Relaxed surfaces of Nd2Al2B9 (I4/mmm)

Miller indices refer to the conventional cell with roughly a = 4.1 Å, c = 36.2 Å. A slab's termination, or an adsorbate's site, needn't be the most stable one. Unless it was free, the lattice is the bulk crystal's, which may come from another functional.

A (001) slab with Al2 beyond the crystal's formula (Al6B18Nd4), relaxed in r2SCAN:
28
Lattice="4.1509 0 0 0 4.1509 0 0 0 33.6376" pbc="T T F"
Al 2.075 0 7.597
Al 0 2.075 7.597
Al 2.075 2.075 9.271
Nd 0 0 10.801
B 2.075 2.075 11.404
B 2.075 0.831 12.682
B 0.831 2.075 12.682
B 3.32 2.075 12.682
B 2.075 3.32 12.682
B 2.075 2.075 13.931
Nd 0 0 14.691
B 2.075 2.075 15.581
B 2.075 0.83 16.819
B 0.83 2.075 16.819
B 3.32 2.075 16.819
B 2.075 3.32 16.819
B 2.075 2.075 18.057
Nd 0 0 18.947
B 2.075 2.075 19.706
B 2.075 0.831 20.955
B 0.831 2.075 20.955
B 3.32 2.075 20.955
B 2.075 3.32 20.955
B 2.075 2.075 22.234
Nd 0 0 22.836
Al 2.075 2.075 24.367
Al 2.075 0 26.04
Al 0 2.075 26.04

A (001) slab with Al6 beyond the crystal's formula (Al14B36Nd8), relaxed in r2SCAN:
58
Lattice="5.8703 0 0 0 5.8703 0 0 0 36.7714" pbc="T T F"
Al 0 0 7.912
Al 1.57 1.57 9.282
Al 4.3 1.57 9.282
Al 1.57 4.3 9.282
Al 4.3 4.3 9.282
Al 2.935 0 10.875
Al 0 2.935 10.875
Nd 0 0 12.27
Nd 2.935 2.935 12.42
B 2.935 0 12.984
B 0 2.935 12.984
B 2.054 0.88 14.253
B 3.816 0.88 14.253
B 0.88 2.054 14.253
B 4.99 2.054 14.253
B 0.88 3.816 14.253
B 4.99 3.816 14.253
B 2.054 4.99 14.253
B 3.816 4.99 14.253
B 2.935 0 15.497
B 0 2.935 15.497
Nd 0 0 16.291
Nd 2.935 2.935 16.266
B 2.935 0 17.147
B 0 2.935 17.147
B 2.054 0.879 18.386
B 3.817 0.879 18.386
B 0.879 2.054 18.386
B 4.991 2.054 18.386
B 0.879 3.817 18.386
B 4.991 3.817 18.386
B 2.054 4.991 18.386
B 3.817 4.991 18.386
B 2.935 0 19.624
B 0 2.935 19.624
Nd 0 0 20.48
Nd 2.935 2.935 20.506
B 2.935 0 21.274
B 0 2.935 21.274
B 2.054 0.88 22.519
B 3.816 0.88 22.519
B 0.88 2.054 22.519
B 4.99 2.054 22.519
B 0.88 3.816 22.519
B 4.99 3.816 22.519
B 2.054 4.99 22.519
B 3.816 4.99 22.519
B 2.935 0 23.787
B 0 2.935 23.787
Nd 2.935 2.935 24.351
Nd 0 0 24.502
Al 2.935 0 25.896
Al 0 2.935 25.896
Al 1.57 1.57 27.489
Al 4.3 1.57 27.489
Al 1.57 4.3 27.489
Al 4.3 4.3 27.489
Al 0 0 28.86

A (001) slab with Al4 beyond the crystal's formula (Al8B18Nd4), relaxed in r2SCAN:
30
Lattice="4.1509 0 0 0 4.1509 0 0 0 36.7714" pbc="T T F"
Al 0 0 7.458
Al 2.075 0 9.258
Al 0 2.075 9.258
Al 2.075 2.075 10.883
Nd 0 0 12.289
B 2.075 2.075 12.988
B 2.075 0.831 14.252
B 0.831 2.075 14.252
B 3.32 2.075 14.252
B 2.075 3.32 14.252
B 2.075 2.075 15.497
Nd 0 0 16.29
B 2.075 2.075 17.148
B 2.075 0.83 18.386
B 0.83 2.075 18.386
B 3.321 2.075 18.386
B 2.075 3.321 18.386
B 2.075 2.075 19.624
Nd 0 0 20.482
B 2.075 2.075 21.274
B 2.075 0.831 22.519
B 0.831 2.075 22.519
B 3.32 2.075 22.519
B 2.075 3.32 22.519
B 2.075 2.075 23.783
Nd 0 0 24.482
Al 2.075 2.075 25.888
Al 2.075 0 27.514
Al 0 2.075 27.514
Al 0 0 29.313

A (001) slab with B25Nd6 beyond the crystal's formula (Al10B70Nd16), relaxed in r2SCAN:
96
Lattice="4.1509 0 0 0 8.3018 0 0 0 48.6212" pbc="T T F"
Al 0 0.001 9.163
Nd 2.075 2.234 9.396
Nd 2.075 6.069 9.396
B 0 4.152 9.831
B 1.255 0.001 11.082
B 2.896 0.001 11.082
B 0 1.254 11.065
B 0 7.049 11.065
B 0 2.906 11.15
B 1.242 4.152 11.156
B 2.909 4.152 11.156
B 0 5.397 11.15
B 0 0.001 12.304
B 0 4.151 12.395
Nd 2.075 2.035 13.067
Nd 2.075 6.268 13.067
B 0 0.001 13.974
B 0 4.151 14.03
B 1.244 0.001 15.224
B 2.907 0.001 15.224
B 0 1.244 15.229
B 0 7.059 15.229
B 0 2.907 15.254
B 1.245 4.151 15.258
B 2.906 4.151 15.258
B 0 5.396 15.254
B 0 0.001 16.463
B 0 4.151 16.493
Nd 2.075 2.076 17.385
Nd 2.075 6.227 17.385
B 0 0.001 18.117
B 0 4.151 18.137
B 1.247 0 19.367
B 2.904 0 19.367
B 0 1.248 19.369
B 0 2.904 19.378
B 1.247 4.152 19.38
B 2.904 4.152 19.38
B 0 5.399 19.378
B 0 7.055 19.369
B 0 0 20.638
B 0 4.152 20.649
Nd 2.075 2.073 21.2
Nd 2.075 6.23 21.201
Al 0 0 22.735
Al 0 4.152 22.742
Al 0 2.074 24.308
Al 2.075 4.153 24.313
Al 0 6.229 24.312
Al 2.075 8.3 24.309
Al 2.075 2.074 25.879
Al 2.075 6.227 25.886
Nd 0 4.154 27.421
Nd 0 8.298 27.42
B 2.075 2.075 27.972
B 2.075 6.226 27.983
B 2.075 0.828 29.244
B 0.828 2.075 29.241
B 3.323 2.075 29.241
B 2.075 3.322 29.243
B 2.075 4.979 29.252
B 0.828 6.226 29.254
B 3.322 6.226 29.254
B 2.075 7.473 29.252
B 2.075 2.075 30.484
B 2.075 6.226 30.504
Nd 0 0 31.236
Nd 0 4.15 31.236
B 2.075 2.075 32.129
B 2.075 6.226 32.158
B 2.075 0.83 33.367
B 0.831 2.075 33.363
B 3.32 2.075 33.363
B 2.075 3.32 33.367
B 2.075 4.982 33.392
B 0.831 6.226 33.397
B 3.32 6.226 33.397
B 2.075 7.47 33.392
B 2.075 2.075 34.591
B 2.075 6.226 34.647
Nd 0 4.191 35.554
Nd 0 8.261 35.554
B 2.075 2.075 36.226
B 2.075 6.226 36.317
B 2.075 0.83 37.471
B 0.833 2.075 37.465
B 3.317 2.075 37.465
B 2.075 3.32 37.471
B 0.821 6.226 37.539
B 3.33 6.226 37.539
B 2.075 4.973 37.557
B 2.075 7.479 37.557
B 2.075 2.075 38.791
Nd 0 0.158 39.225
Nd 0 3.992 39.225
Al 2.075 6.226 39.458

A (001) slab with B25Nd6 beyond the crystal's formula (Al10B70Nd16), relaxed in r2SCAN:
96
Lattice="5.8703 0 0 0 5.8703 0 0 0 48.6212" pbc="T T F"
Al 0 0 9.185
Nd 2.935 0 9.398
Nd 0 2.935 9.398
B 2.935 2.935 9.812
B 0.888 0.888 11.099
B 4.982 0.888 11.099
B 2.058 2.058 11.129
B 3.812 2.058 11.129
B 2.058 3.812 11.129
B 3.812 3.812 11.129
B 0.888 4.982 11.099
B 4.982 4.982 11.099
B 0 0 12.327
B 2.935 2.935 12.373
Nd 2.935 0 13.079
Nd 0 2.935 13.08
B 0 0 13.988
B 2.935 2.935 14.017
B 0.88 0.88 15.236
B 4.991 0.88 15.236
B 2.055 2.055 15.248
B 3.815 2.055 15.248
B 2.055 3.815 15.248
B 3.815 3.815 15.248
B 0.88 4.991 15.236
B 4.991 4.991 15.236
B 0 0 16.472
B 2.935 2.935 16.485
Nd 2.935 0 17.392
Nd 0 2.935 17.391
B 0 0 18.124
B 2.935 2.935 18.132
B 0.882 0.882 19.373
B 4.988 0.882 19.373
B 2.053 2.053 19.377
B 3.817 2.053 19.377
B 2.053 3.817 19.377
B 3.817 3.817 19.377
B 0.882 4.988 19.373
B 4.988 4.988 19.373
B 0 0 20.643
B 2.935 2.935 20.648
Nd 2.935 0 21.204
Nd 0 2.935 21.203
Al 0 0 22.739
Al 2.935 2.935 22.742
Al 1.468 1.467 24.311
Al 4.403 1.467 24.311
Al 1.468 4.403 24.311
Al 4.403 4.403 24.311
Al 2.935 0 25.882
Al 0 2.935 25.879
Nd 0 0 27.417
Nd 2.935 2.935 27.418
B 2.935 0 27.978
B 0 2.935 27.973
B 2.053 0.882 29.248
B 3.817 0.882 29.248
B 0.882 2.053 29.244
B 4.988 2.053 29.244
B 0.882 3.817 29.244
B 4.988 3.817 29.244
B 2.053 4.988 29.248
B 3.817 4.988 29.248
B 2.935 0 30.497
B 0 2.935 30.489
Nd 0 0 31.229
Nd 2.935 2.935 31.23
B 2.935 0 32.149
B 0 2.935 32.136
B 2.055 0.88 33.385
B 3.815 0.88 33.385
B 0.88 2.055 33.373
B 4.99 2.055 33.373
B 0.88 3.815 33.373
B 4.99 3.815 33.373
B 2.055 4.991 33.385
B 3.815 4.991 33.385
B 2.935 0 34.633
B 0 2.935 34.604
Nd 0 0 35.542
Nd 2.935 2.935 35.542
B 0 2.935 36.249
B 2.935 0 36.295
B 2.047 0.888 37.522
B 3.823 0.888 37.522
B 0.877 2.058 37.492
B 4.993 2.058 37.492
B 0.877 3.812 37.492
B 4.993 3.812 37.492
B 2.047 4.982 37.522
B 3.823 4.982 37.522
B 0 2.935 38.81
Nd 0 0 39.223
Nd 2.935 2.935 39.223
Al 2.935 0 39.436

A (001) slab with B6Nd2 beyond the crystal's formula (Al4B24Nd6), relaxed in r2SCAN:
34
Lattice="4.1509 0 0 0 4.1509 0 0 0 37.9373" pbc="T T F"
Nd 0 0 8.209
B 2.075 2.075 8.59
B 2.075 0.832 9.909
B 0.832 2.075 9.909
B 3.319 2.075 9.909
B 2.075 3.319 9.909
B 2.075 2.075 11.165
Nd 0 0 11.918
B 2.075 2.075 12.814
B 2.075 0.83 14.054
B 0.83 2.075 14.054
B 3.321 2.075 14.054
B 2.075 3.321 14.054
B 2.075 2.075 15.316
Nd 0 0 15.952
Al 2.075 2.075 17.411
Al 2.075 0 18.969
Al 0 2.075 18.969
Al 0 0 20.526
Nd 2.075 2.075 21.985
B 0 0 22.621
B 1.246 0 23.883
B 2.905 0 23.883
B 0 1.246 23.883
B 0 2.905 23.883
B 0 0 25.123
Nd 2.075 2.075 26.019
B 0 0 26.772
B 1.243 0 28.028
B 2.907 0 28.028
B 0 1.243 28.028
B 0 2.907 28.028
B 0 0 29.347
Nd 2.075 2.075 29.728
